Relaxed structures: Fm-3m NbN(100) on I4mm BaSrTi2O6(100) [perovskite (110)]

9 cells of NbN(100) on 2 of BaSrTi2O6(100), with [011] along [011]; the film is strained by +3.8% and −2.4% in the plane and +0.0% along its normal. The learned potential PET-MAD placed the film on the substrate, for up to three pairs of terminations. DFT then relaxed up to 6 Å on each side of the interface, with the rest of the substrate held and the rest of the film rigid, and the same atoms of each slab alone.

The strained slab of Fm-3m NbN(100) alone (54 N and 54 Nb atoms), relaxed in r2SCAN+rVV10:
108
Lattice="5.5771 7.928 0 -5.5771 7.928 0 0 0 25.6" pbc="T T F"
N 1.263 6.795 7.143
N -1.159 8.631 7.123
N -3.676 10.379 7.062
N -0.574 4.24 7.183
N -3.059 6.045 7.169
N -1.812 13.044 7.226
N 3.174 9.594 7.254
N 0.664 11.253 7.259
N 0.043 15.684 7.273
Nb -0.207 2.031 7.492
Nb 1.609 4.606 7.473
Nb -0.877 6.453 7.477
Nb 3.357 7.342 7.498
Nb -3.334 8.231 7.476
Nb 1.013 8.987 7.496
Nb -1.576 10.751 7.477
Nb 2.832 11.815 7.503
Nb 0.348 13.442 7.524
Nb 1.329 6.999 9.422
Nb -1.146 8.74 9.428
Nb -3.605 10.486 9.398
Nb -0.607 4.394 9.46
N 1.646 4.765 9.54
Nb -2.92 6.009 9.461
Nb 5.558 7.941 9.504
N -3.351 8.229 9.543
Nb 3.297 9.477 9.494
Nb 0.661 11.45 9.483
Nb -1.662 13.064 9.466
N -0.185 2.226 9.571
N -0.803 6.587 9.583
N 3.479 7.269 9.617
N 1.044 9.209 9.577
N -1.462 10.895 9.599
N 2.848 11.678 9.586
N 0.462 13.676 9.597
N 1.266 6.829 11.646
N -3.668 10.377 11.625
N -0.599 4.196 11.668
N -3.04 5.992 11.672
N -1.206 8.597 11.661
N 3.152 9.514 11.698
N 0.625 11.228 11.684
N -1.813 13.009 11.685
N 0.009 15.642 11.694
Nb -0.239 1.996 11.804
Nb 1.573 4.616 11.835
Nb -0.877 6.375 11.832
Nb -3.407 8.164 11.833
Nb 0.962 9.014 11.833
Nb 2.759 11.686 11.841
Nb 0.363 13.438 11.812
Nb 3.383 7.242 11.862
Nb -1.543 10.754 11.859
N -0.098 2.354 13.905
N -2.576 4.116 13.905
Nb -0.407 4.557 13.905
N 1.761 4.997 13.905
Nb -2.886 6.318 13.905
N -0.717 6.759 13.905
Nb 1.452 7.199 13.905
N 3.62 7.64 13.905
Nb -5.365 8.08 13.905
N -3.196 8.521 13.905
Nb -1.027 8.961 13.905
N 1.142 9.401 13.905
Nb 3.311 9.842 13.905
Nb -3.506 10.723 13.905
N -1.337 11.163 13.905
Nb 0.832 11.604 13.905
Nb -1.647 13.365 13.905
N 0.522 13.806 13.905
N -0.406 4.559 16.066
N -2.885 6.321 16.066
N 1.453 7.202 16.066
N -5.364 8.083 16.066
N -1.026 8.964 16.066
N 3.312 9.845 16.066
N -3.505 10.726 16.066
N 0.833 11.606 16.066
N -1.646 13.368 16.066
Nb -0.098 2.357 16.245
Nb -2.577 4.119 16.245
Nb 1.761 5 16.245
Nb -0.718 6.762 16.245
Nb 3.62 7.643 16.245
Nb -3.196 8.524 16.245
Nb 1.141 9.404 16.245
Nb -1.337 11.166 16.245
Nb 0.522 13.809 16.245
Nb -0.417 4.561 18.168
Nb -2.895 6.323 18.168
Nb 1.442 7.204 18.168
Nb -5.374 8.084 18.168
Nb -1.036 8.965 18.168
Nb 3.301 9.846 18.168
Nb -3.515 10.727 18.168
Nb 0.823 11.608 18.168
Nb -1.656 13.37 18.168
N -0.108 2.358 18.434
N -2.587 4.12 18.434
N 1.751 5.001 18.434
N -0.727 6.763 18.434
N 3.61 7.644 18.434
N -3.206 8.525 18.434
N 1.132 9.405 18.434
N -1.347 11.167 18.434
N 0.512 13.81 18.434
